Relaxed structures: amorphous Hf0.9Mg0.1O1.16N0.5 on 4H-SiC

The learned potential PET-MAD made the insulator by melting and quenching. DFT then relaxed each cell, the stacks only partly.

A periodic stack with two interfaces, and hydrogen caps where the channel is cut (C120H24Hf34Mg4N22O51Si120), relaxed in r2SCAN:
375
Lattice="9.2284 5.328 0 -9.2284 5.328 0 0 0 43.7614" pbc="T T T"
Si -6.178 5.318 0.002
Si -3.082 5.296 0.011
Si -1.582 7.969 0.025
Si 1.529 7.993 0.037
Si -0.041 5.33 0.08
C -0.016 1.765 0.626
C -4.635 4.421 0.583
C 1.512 4.429 0.616
C 4.585 4.424 0.611
C 7.657 4.432 0.572
C -6.157 7.088 0.606
C -3.094 7.078 0.63
C -0.022 7.116 0.63
C 3.056 7.097 0.623
C 6.123 7.08 0.599
C 1.522 9.765 0.638
C -1.556 4.419 0.652
Si -0.003 1.774 2.505
Si -7.692 4.442 2.518
Si -4.618 4.434 2.498
Si -1.541 4.431 2.523
Si 1.534 4.434 2.512
Si 4.61 4.439 2.505
Si 7.682 4.441 2.497
Si -6.152 7.099 2.506
Si -3.079 7.098 2.518
Si -0.004 7.109 2.527
Si 3.077 7.103 2.51
Si 6.145 7.097 2.495
C -1.538 0.888 3.142
C 1.538 0.888 3.142
C -6.152 3.552 3.142
C -3.076 3.552 3.142
C 0 3.552 3.142
C 3.076 3.552 3.142
C 6.152 3.552 3.142
C -4.614 6.216 3.142
C -1.538 6.216 3.142
C 1.538 6.216 3.142
C 4.614 6.216 3.142
C 0 8.88 3.142
Si -1.538 0.888 5.036
Si 1.538 0.888 5.036
Si -6.152 3.552 5.036
Si -3.076 3.552 5.036
Si 0 3.552 5.036
Si 3.076 3.552 5.036
Si 6.152 3.552 5.036
Si -4.614 6.216 5.036
Si -1.538 6.216 5.036
Si 1.538 6.216 5.036
Si 4.614 6.216 5.036
Si 0 8.88 5.036
C -3.076 1.776 5.666
C 0 1.776 5.666
C 3.076 1.776 5.666
C -7.69 4.44 5.666
C -4.614 4.44 5.666
C -1.538 4.44 5.666
C 1.538 4.44 5.666
C 4.614 4.44 5.666
C 7.69 4.44 5.666
C -3.076 7.104 5.666
C 0 7.104 5.666
C 3.076 7.104 5.666
Si -3.076 1.776 7.554
Si 0 1.776 7.554
Si 3.076 1.776 7.554
Si -7.69 4.44 7.554
Si -4.614 4.44 7.554
Si -1.538 4.44 7.554
Si 1.538 4.44 7.554
Si 4.614 4.44 7.554
Si 7.69 4.44 7.554
Si -3.076 7.104 7.554
Si 0 7.104 7.554
Si 3.076 7.104 7.554
C 0 0 8.178
C -4.614 2.664 8.178
C -1.538 2.664 8.178
C 1.538 2.664 8.178
C 4.614 2.664 8.178
C -6.152 5.328 8.178
C -3.076 5.328 8.178
C 0 5.328 8.178
C 3.076 5.328 8.178
C 6.152 5.328 8.178
C -1.538 7.992 8.178
C 1.538 7.992 8.178
Si 0 0 10.071
Si -4.614 2.664 10.071
Si -1.538 2.664 10.071
Si 1.538 2.664 10.071
Si 4.614 2.664 10.071
Si -6.152 5.328 10.071
Si -3.076 5.328 10.071
Si 0 5.328 10.071
Si 3.076 5.328 10.071
Si 6.152 5.328 10.071
Si -1.538 7.992 10.071
Si 1.538 7.992 10.071
C -3.076 1.776 10.702
C 0 1.776 10.702
C 3.076 1.776 10.702
C -7.69 4.44 10.702
C -4.614 4.44 10.702
C -1.538 4.44 10.702
C 1.538 4.44 10.702
C 4.614 4.44 10.702
C 7.69 4.44 10.702
C -3.076 7.104 10.702
C 0 7.104 10.702
C 3.076 7.104 10.702
H -3.076 1.776 11.772
H 0 1.776 11.772
H 3.076 1.776 11.772
H -7.69 4.44 11.772
H -4.614 4.44 11.772
H -1.538 4.44 11.772
H 1.538 4.44 11.772
H 4.614 4.44 11.772
H 7.69 4.44 11.772
H -3.076 7.104 11.772
H 0 7.104 11.772
H 3.076 7.104 11.772
H -3.076 1.776 15.632
H 0 1.776 15.632
H 3.076 1.776 15.632
H -7.69 4.44 15.632
H -4.614 4.44 15.632
H -1.538 4.44 15.632
H 1.538 4.44 15.632
H 4.614 4.44 15.632
H 7.69 4.44 15.632
H -3.076 7.104 15.632
H 0 7.104 15.632
H 3.076 7.104 15.632
C -3.076 1.776 16.702
C 0 1.776 16.702
C 3.076 1.776 16.702
C -7.69 4.44 16.702
C -4.614 4.44 16.702
C -1.538 4.44 16.702
C 1.538 4.44 16.702
C 4.614 4.44 16.702
C 7.69 4.44 16.702
C -3.076 7.104 16.702
C 0 7.104 16.702
C 3.076 7.104 16.702
Si 0 0 17.333
Si -4.614 2.664 17.333
Si -1.538 2.664 17.333
Si 1.538 2.664 17.333
Si 4.614 2.664 17.333
Si -6.152 5.328 17.333
Si -3.076 5.328 17.333
Si 0 5.328 17.333
Si 3.076 5.328 17.333
Si 6.152 5.328 17.333
Si -1.538 7.992 17.333
Si 1.538 7.992 17.333
C 0 0 19.227
C -4.614 2.664 19.227
C -1.538 2.664 19.227
C 1.538 2.664 19.227
C 4.614 2.664 19.227
C -6.152 5.328 19.227
C -3.076 5.328 19.227
C 0 5.328 19.227
C 3.076 5.328 19.227
C 6.152 5.328 19.227
C -1.538 7.992 19.227
C 1.538 7.992 19.227
Si -3.076 1.776 19.85
Si 0 1.776 19.85
Si 3.076 1.776 19.85
Si -7.69 4.44 19.85
Si -4.614 4.44 19.85
Si -1.538 4.44 19.85
Si 1.538 4.44 19.85
Si 4.614 4.44 19.85
Si 7.69 4.44 19.85
Si -3.076 7.104 19.85
Si 0 7.104 19.85
Si 3.076 7.104 19.85
C -3.076 1.776 21.738
C 0 1.776 21.738
C 3.076 1.776 21.738
C -7.69 4.44 21.738
C -4.614 4.44 21.738
C -1.538 4.44 21.738
C 1.538 4.44 21.738
C 4.614 4.44 21.738
C 7.69 4.44 21.738
C -3.076 7.104 21.738
C 0 7.104 21.738
C 3.076 7.104 21.738
Si -1.538 0.888 22.369
Si 1.538 0.888 22.369
Si -6.152 3.552 22.369
Si -3.076 3.552 22.369
Si 0 3.552 22.369
Si 3.076 3.552 22.369
Si 6.152 3.552 22.369
Si -4.614 6.216 22.369
Si -1.538 6.216 22.369
Si 1.538 6.216 22.369
Si 4.614 6.216 22.369
Si 0 8.88 22.369
C -1.538 0.888 24.262
C 1.538 0.888 24.262
C -6.152 3.552 24.262
C -3.076 3.552 24.262
C 0 3.552 24.262
C 3.076 3.552 24.262
C 6.152 3.552 24.262
C -4.614 6.216 24.262
C -1.538 6.216 24.262
C 1.538 6.216 24.262
C 4.614 6.216 24.262
C 0 8.88 24.262
Si -3.075 1.779 24.901
Si 0.005 1.771 24.908
Si -7.688 4.442 24.922
Si -4.612 4.441 24.9
Si -1.532 4.439 24.898
Si 1.54 4.439 24.879
Si 4.616 4.441 24.888
Si 7.694 4.445 24.904
Si -6.15 7.098 24.89
Si -3.068 7.103 24.878
Si 0.009 7.109 24.898
Si 3.075 7.111 24.893
C -3.072 1.786 26.79
C 0.027 1.774 26.796
C 4.624 4.446 26.793
C -7.671 4.452 26.842
C -4.589 4.451 26.784
C -1.504 4.45 26.794
C 1.561 4.453 26.752
C 7.699 4.452 26.792
C -6.121 7.103 26.78
C -3.038 7.106 26.762
C 0.033 7.124 26.803
C 3.088 7.13 26.792
Si -4.567 7.98 27.326
Si -4.593 2.685 27.421
Si -1.522 2.663 27.426
Si 1.574 2.678 27.394
Si -3.041 5.327 27.394
Si 0.04 5.348 27.39
Si 6.162 5.341 27.421
Si 3.083 5.36 27.364
Si -1.516 8.005 27.402
Si 0 0.004 27.49
Si -6.111 5.336 27.474
Si 1.565 8.012 27.452
O 0.183 5.342 29.046
O -3.045 5.405 29.026
O 3.039 5.387 29.023
O -4.518 7.949 29.018
O -1.447 8.003 29.035
N -1.462 2.626 29.128
O -4.715 2.745 29.058
N 1.677 2.744 29.138
O 6.152 5.376 29.058
N -6.067 5.351 29.212
O 1.595 8.005 29.182
N -0.031 10.616 29.236
Hf -0.058 3.619 30.136
Hf 3.353 3.69 30.112
Hf 1.59 0.96 30.343
Mg 1.611 6.245 30.267
Hf 7.417 6.264 30.319
Hf -5.875 3.584 30.382
Hf -4.117 6.329 30.362
Hf -0.248 8.774 30.383
O 1.856 4.525 31.348
O 1.474 9.786 31.432
N -0.015 1.865 31.475
N 3.227 2.066 31.465
O -4.833 4.826 31.619
O -1.047 4.488 31.674
O 0.202 7.095 31.651
O 3.088 7.282 31.681
O 4.582 4.508 31.819
N -1.384 9.805 31.756
N -2.928 1.859 31.923
N -2.917 7.041 31.874
Hf 4.673 6.297 32.701
Hf -1.399 2.786 32.827
Hf -1.311 6.098 32.815
Hf 2.74 3.727 33.035
Hf -2.812 8.905 32.986
Mg 1.641 7.269 33.094
Hf -5.367 6.156 33.224
Hf 0.216 10.52 33.176
O 2.947 5.679 33.878
O 4.379 2.71 34.011
N -7.24 6.198 33.999
O -1.97 4.428 34.08
O 5.711 5.232 34.11
N -0.688 1.477 34.197
O 1.229 8.906 34.207
O 1.204 3.786 34.26
O 0.293 6.394 34.33
O -2.184 7.357 34.328
O -1.195 9.591 34.496
N -4.939 4.793 34.685
Hf 0.973 2.091 35.438
Hf 7.101 6.03 35.525
Hf -0.482 7.878 35.537
Hf -3.291 4.155 35.557
Hf -6.722 4.388 35.663
Hf 1.798 5.477 35.764
Mg -3.614 7.719 35.75
N -3.535 2.195 35.88
N 2.535 7.511 36.292
O -0.601 1.825 36.69
O 1.802 3.585 36.678
O -7.525 5.949 36.748
O -1.967 7.631 36.879
O 0.508 9.057 36.998
O 3.68 5.282 37.065
N 0.325 6.232 37.075
O 7.322 5.066 37.208
O -2.982 5.224 37.236
O -4.874 7.506 37.16
O -5.366 4.149 37.345
Hf 4.236 7.237 37.261
Hf -0.095 0.276 37.864
Hf 3.188 3.583 38.145
Hf -1.417 6.16 38.17
Hf 1.353 7.707 38.218
Hf -4.729 5.854 38.349
O -6.143 7.004 39.349
O 3.227 7.261 39.339
O 1.831 4.432 39.355
O -3.086 6.942 39.503
N -0.004 1.41 39.565
O 4.63 4.366 39.608
O -0.197 7.156 39.636
N 1.46 9.493 39.63
O -1.595 4.716 39.705
O 6.062 7.114 39.809
O -4.609 4.524 39.9
O -1.675 9.631 40.01
Hf -3.339 8.559 40.632
Hf 1.626 1.097 40.697
Hf 4.389 6.125 40.736
Hf -1.501 0.952 40.815
Hf -6.118 3.638 40.838
Hf -2.915 3.632 40.78
Hf -0.013 8.861 40.91
Mg -1.516 6.13 41.092
Hf 1.412 4.438 41.214
N -1.652 2.61 42.031
N 1.563 2.622 42.029
O 5.995 5.257 42.014
N 3.011 5.359 42.025
N 4.527 7.916 41.957
N 0.009 10.649 42.013
O -2.966 5.237 42.134
O -6.281 5.262 42.083
O -1.613 7.894 42.083
O -4.482 7.968 42.123
O 1.512 8.092 42.126
O -0.063 5.423 42.183
Si -0.008 0.004 43.734
Si -1.556 2.643 43.723
Si 1.521 2.632 43.745
Si 3.048 5.326 43.744
Si 6.096 5.31 43.726
Si -4.622 7.972 43.745
Si 4.587 7.961 43.699

A periodic stack with two interfaces, and hydrogen caps where the channel is cut (C120H24Hf34Mg4N22O51Si120), relaxed in r2SCAN:
375
Lattice="9.2284 5.328 0 -9.2284 5.328 0 0 0 43.672" pbc="T T T"
Si 0 0.014 0.037
Si 1.539 2.655 0.021
Si -6.136 5.325 0.05
Si -4.634 7.956 0.011
Si -1.531 7.968 0.035
Si 6.159 5.263 0.051
C -0.008 1.778 0.632
C -7.685 4.439 0.625
C -4.591 4.428 0.605
C -1.524 4.4 0.581
C 1.551 4.447 0.602
C 4.612 4.411 0.624
C -6.157 7.086 0.645
C -3.074 7.077 0.608
C 0.004 7.083 0.593
C 3.068 7.126 0.58
C 6.131 7.058 0.603
C -1.524 9.745 0.642
Si -0.003 1.781 2.512
Si -4.608 4.436 2.512
Si -1.531 4.431 2.488
Si 1.538 4.445 2.496
Si 4.61 4.435 2.514
Si -6.154 7.101 2.526
Si -3.074 7.095 2.51
Si 0.004 7.096 2.5
Si 3.072 7.109 2.492
Si 6.147 7.095 2.509
Si -1.535 9.763 2.529
Si 1.54 9.765 2.515
C -1.538 0.888 3.142
C 1.538 0.888 3.142
C -6.152 3.552 3.142
C -3.076 3.552 3.142
C 0 3.552 3.142
C 3.076 3.552 3.142
C 6.152 3.552 3.142
C -4.614 6.216 3.142
C -1.538 6.216 3.142
C 1.538 6.216 3.142
C 4.614 6.216 3.142
C 0 8.88 3.142
Si -1.538 0.888 5.036
Si 1.538 0.888 5.036
Si -6.152 3.552 5.036
Si -3.076 3.552 5.036
Si 0 3.552 5.036
Si 3.076 3.552 5.036
Si 6.152 3.552 5.036
Si -4.614 6.216 5.036
Si -1.538 6.216 5.036
Si 1.538 6.216 5.036
Si 4.614 6.216 5.036
Si 0 8.88 5.036
C -3.076 1.776 5.666
C 0 1.776 5.666
C 3.076 1.776 5.666
C -7.69 4.44 5.666
C -4.614 4.44 5.666
C -1.538 4.44 5.666
C 1.538 4.44 5.666
C 4.614 4.44 5.666
C 7.69 4.44 5.666
C -3.076 7.104 5.666
C 0 7.104 5.666
C 3.076 7.104 5.666
Si -3.076 1.776 7.554
Si 0 1.776 7.554
Si 3.076 1.776 7.554
Si -7.69 4.44 7.554
Si -4.614 4.44 7.554
Si -1.538 4.44 7.554
Si 1.538 4.44 7.554
Si 4.614 4.44 7.554
Si 7.69 4.44 7.554
Si -3.076 7.104 7.554
Si 0 7.104 7.554
Si 3.076 7.104 7.554
C 0 0 8.178
C -4.614 2.664 8.178
C -1.538 2.664 8.178
C 1.538 2.664 8.178
C 4.614 2.664 8.178
C -6.152 5.328 8.178
C -3.076 5.328 8.178
C 0 5.328 8.178
C 3.076 5.328 8.178
C 6.152 5.328 8.178
C -1.538 7.992 8.178
C 1.538 7.992 8.178
Si 0 0 10.071
Si -4.614 2.664 10.071
Si -1.538 2.664 10.071
Si 1.538 2.664 10.071
Si 4.614 2.664 10.071
Si -6.152 5.328 10.071
Si -3.076 5.328 10.071
Si 0 5.328 10.071
Si 3.076 5.328 10.071
Si 6.152 5.328 10.071
Si -1.538 7.992 10.071
Si 1.538 7.992 10.071
C -3.076 1.776 10.702
C 0 1.776 10.702
C 3.076 1.776 10.702
C -7.69 4.44 10.702
C -4.614 4.44 10.702
C -1.538 4.44 10.702
C 1.538 4.44 10.702
C 4.614 4.44 10.702
C 7.69 4.44 10.702
C -3.076 7.104 10.702
C 0 7.104 10.702
C 3.076 7.104 10.702
H -3.076 1.776 11.772
H 0 1.776 11.772
H 3.076 1.776 11.772
H -7.69 4.44 11.772
H -4.614 4.44 11.772
H -1.538 4.44 11.772
H 1.538 4.44 11.772
H 4.614 4.44 11.772
H 7.69 4.44 11.772
H -3.076 7.104 11.772
H 0 7.104 11.772
H 3.076 7.104 11.772
H -3.076 1.776 15.632
H 0 1.776 15.632
H 3.076 1.776 15.632
H -7.69 4.44 15.632
H -4.614 4.44 15.632
H -1.538 4.44 15.632
H 1.538 4.44 15.632
H 4.614 4.44 15.632
H 7.69 4.44 15.632
H -3.076 7.104 15.632
H 0 7.104 15.632
H 3.076 7.104 15.632
C -3.076 1.776 16.702
C 0 1.776 16.702
C 3.076 1.776 16.702
C -7.69 4.44 16.702
C -4.614 4.44 16.702
C -1.538 4.44 16.702
C 1.538 4.44 16.702
C 4.614 4.44 16.702
C 7.69 4.44 16.702
C -3.076 7.104 16.702
C 0 7.104 16.702
C 3.076 7.104 16.702
Si 0 0 17.333
Si -4.614 2.664 17.333
Si -1.538 2.664 17.333
Si 1.538 2.664 17.333
Si 4.614 2.664 17.333
Si -6.152 5.328 17.333
Si -3.076 5.328 17.333
Si 0 5.328 17.333
Si 3.076 5.328 17.333
Si 6.152 5.328 17.333
Si -1.538 7.992 17.333
Si 1.538 7.992 17.333
C 0 0 19.227
C -4.614 2.664 19.227
C -1.538 2.664 19.227
C 1.538 2.664 19.227
C 4.614 2.664 19.227
C -6.152 5.328 19.227
C -3.076 5.328 19.227
C 0 5.328 19.227
C 3.076 5.328 19.227
C 6.152 5.328 19.227
C -1.538 7.992 19.227
C 1.538 7.992 19.227
Si -3.076 1.776 19.85
Si 0 1.776 19.85
Si 3.076 1.776 19.85
Si -7.69 4.44 19.85
Si -4.614 4.44 19.85
Si -1.538 4.44 19.85
Si 1.538 4.44 19.85
Si 4.614 4.44 19.85
Si 7.69 4.44 19.85
Si -3.076 7.104 19.85
Si 0 7.104 19.85
Si 3.076 7.104 19.85
C -3.076 1.776 21.738
C 0 1.776 21.738
C 3.076 1.776 21.738
C -7.69 4.44 21.738
C -4.614 4.44 21.738
C -1.538 4.44 21.738
C 1.538 4.44 21.738
C 4.614 4.44 21.738
C 7.69 4.44 21.738
C -3.076 7.104 21.738
C 0 7.104 21.738
C 3.076 7.104 21.738
Si -1.538 0.888 22.369
Si 1.538 0.888 22.369
Si -6.152 3.552 22.369
Si -3.076 3.552 22.369
Si 0 3.552 22.369
Si 3.076 3.552 22.369
Si 6.152 3.552 22.369
Si -4.614 6.216 22.369
Si -1.538 6.216 22.369
Si 1.538 6.216 22.369
Si 4.614 6.216 22.369
Si 0 8.88 22.369
C -1.538 0.888 24.262
C 1.538 0.888 24.262
C -6.152 3.552 24.262
C -3.076 3.552 24.262
C 0 3.552 24.262
C 3.076 3.552 24.262
C 6.152 3.552 24.262
C -4.614 6.216 24.262
C -1.538 6.216 24.262
C 1.538 6.216 24.262
C 4.614 6.216 24.262
C 0 8.88 24.262
Si -3.075 1.78 24.884
Si 0.004 1.774 24.895
Si -7.689 4.443 24.904
Si -4.614 4.446 24.897
Si -1.54 4.44 24.896
Si 1.535 4.439 24.899
Si 4.61 4.441 24.893
Si -6.152 7.103 24.913
Si -3.077 7.113 24.901
Si 0.003 7.1 24.9
Si 3.072 7.104 24.896
Si -1.537 9.766 24.892
C -3.069 1.785 26.759
C 0.013 1.779 26.797
C 3.075 1.783 26.813
C -7.692 4.448 26.8
C 1.526 4.449 26.805
C 7.691 4.446 26.788
C -4.61 4.459 26.775
C -1.543 4.452 26.785
C 4.598 4.459 26.763
C -3.072 7.144 26.794
C 0.009 7.101 26.817
C 3.06 7.11 26.794
Si -0.002 0.003 27.44
Si -4.616 2.667 27.375
Si -1.527 2.668 27.399
Si 1.545 2.679 27.396
Si -0.013 5.321 27.436
Si 3.074 5.335 27.43
Si 6.126 5.332 27.356
Si -3.081 5.374 27.403
Si -1.529 8.007 27.39
Si 1.541 8.01 27.415
Si 4.61 2.706 27.48
Si -6.141 5.328 27.465
O 6.168 5.372 28.992
N -1.475 2.643 29.149
N -4.642 2.706 29.082
O 1.489 2.729 29.123
O -0.091 5.27 29.115
O 3.02 5.279 29.056
N -3.02 5.466 29.13
O -1.335 7.988 29.081
O 1.515 8.115 29.111
N 4.548 2.779 29.155
N -6.182 5.288 29.194
N 9.184 5.325 29.197
Hf -3.108 3.621 30.041
Hf 7.441 6.172 30.189
Hf -7.542 6.278 30.319
Mg -4.613 6.39 30.312
Hf 3.178 8.684 30.324
Hf 3.465 3.85 30.367
Hf -1.661 6.346 30.416
Hf -0.011 8.915 30.384
Hf 0.058 3.701 30.505
O 3.026 1.996 31.329
O -0.025 1.762 31.429
O -4.534 4.312 31.387
O -7.654 4.486 31.436
N -1.559 4.562 31.403
O -3.052 7.242 31.545
O 0.015 7.175 31.502
O 1.538 4.58 31.588
O 7.795 4.556 31.591
N -2.816 1.981 31.748
O 4.749 4.631 31.774
O 3.005 7.192 31.776
Hf 1.384 6.221 32.776
Hf 4.725 6.494 32.787
Hf -3.003 8.876 32.751
Hf -2.685 3.833 33.002
Hf -1.179 1.161 33.232
Mg -7.375 4.618 33.384
N 6.276 5.456 33.909
N -1.258 2.938 34.043
O -4.427 2.982 33.968
O 3.192 5.914 34.069
O -1.461 8.025 34.066
O -9.053 5.295 34.182
O 1.414 8.172 34.199
O -3.105 5.319 34.339
N 5.087 2.955 34.48
O 0.647 5.61 34.544
O -6.089 5.677 34.461
Hf 3.494 2.072 35.423
Hf -4.76 4.385 35.379
Hf -2.64 6.987 35.352
Hf -0.174 9 35.37
Mg -0.621 4.249 35.454
Hf 5.541 4.779 35.715
Hf 2.274 6.813 35.691
O 3.063 8.754 36.449
O -2.093 8.721 36.497
O -1.49 5.785 36.626
N -4.456 6.351 36.652
O 4.457 6.361 36.664
O -3.459 3.845 36.834
O 6.918 5.78 36.787
O 2.038 2.106 36.91
N 0.686 7.769 36.857
O 4.189 3.652 37.022
O 2.023 5.332 37.03
O -1.01 2.949 37.081
O 0.274 10.428 37.156
Hf -2.989 2.111 37.696
Mg 0.327 5.97 37.85
Hf 1.695 9.161 37.948
Hf -2.833 5.349 38.135
Hf 0.215 1.854 38.15
Hf 3.662 5.238 38.31
Hf 7.588 4.398 38.373
Hf -5.727 7.266 38.373
N -1.494 1.113 39.152
O -7.311 6.204 39.21
N 5.724 4.594 39.319
O -1.102 5.654 39.27
O 4.642 6.865 39.306
O 3.117 3.568 39.453
N -3.01 3.695 39.473
O -4.257 6.259 39.455
O -1.856 7.952 39.518
O 0.244 9.175 39.515
O 0.312 3.319 39.608
N 1.668 6.201 39.583
N -6.203 3.811 39.699
Hf 6.316 6.586 40.624
Hf -0.206 7.14 40.594
Hf -1.286 4.006 40.697
Hf -4.542 4.558 40.672
Hf 2.958 7.229 40.754
Hf 1.797 4.292 40.886
Hf -7.756 4.851 40.861
Hf -3.241 8.644 40.852
N -0.024 5.314 41.826
N 1.4 8.135 41.844
N -1.729 2.443 41.9
O -4.585 2.717 41.943
N 3.135 5.456 41.91
O 6.215 5.075 42.036
O -3.012 5.189 41.973
O -6.082 5.289 42.045
O -4.628 7.909 42.048
O -1.557 7.956 42.032
O 0.034 0.046 42.084
O 1.594 2.706 42.069
Si -1.559 2.595 43.594
Si -3.039 5.296 43.638
Si 0.004 5.305 43.59
Si 3.103 5.341 43.617
Si 1.506 8.011 43.595
Si 4.622 7.983 43.657
